Relaxed crystal structures

CoGa5(BO3)6 (P-1), relaxed in r2SCAN:
{"group": "P-1", "cell": {"a": 7.887, "b": 7.886, "c": 5.39, "alpha": 104.1, "beta": 60.81, "gamma": 120.01}, "sites": [["Co", "1a", 0, 0, 0], ["Ga", "2i", 0.3335, 0.6668, -0.0004], ["Ga", "1f", 0.5, 0, 0.5], ["Ga", "2i", 0.8337, 0.6664, 0.5002], ["B", "2i", 0.7527, 0.0011, 0.7525], ["B", "2i", 0.0804, 0.6689, 0.7552], ["B", "2i", 0.4133, 0.3298, 0.7532], ["O", "2i", 0.8522, 0.9004, 0.7564], ["O", "2i", 0.8515, 0.202, 0.7483], ["O", "2i", 0.5522, 0.8991, 0.7488], ["O", "2i", 0.1839, 0.569, 0.7502], ["O", "2i", 0.1805, 0.8705, 0.7585], ["O", "2i", 0.8809, 0.5659, 0.751], ["O", "2i", 0.5174, 0.2316, 0.7492], ["O", "2i", 0.5151, 0.5317, 0.7489], ["O", "2i", 0.2106, 0.2293, 0.7562]]}
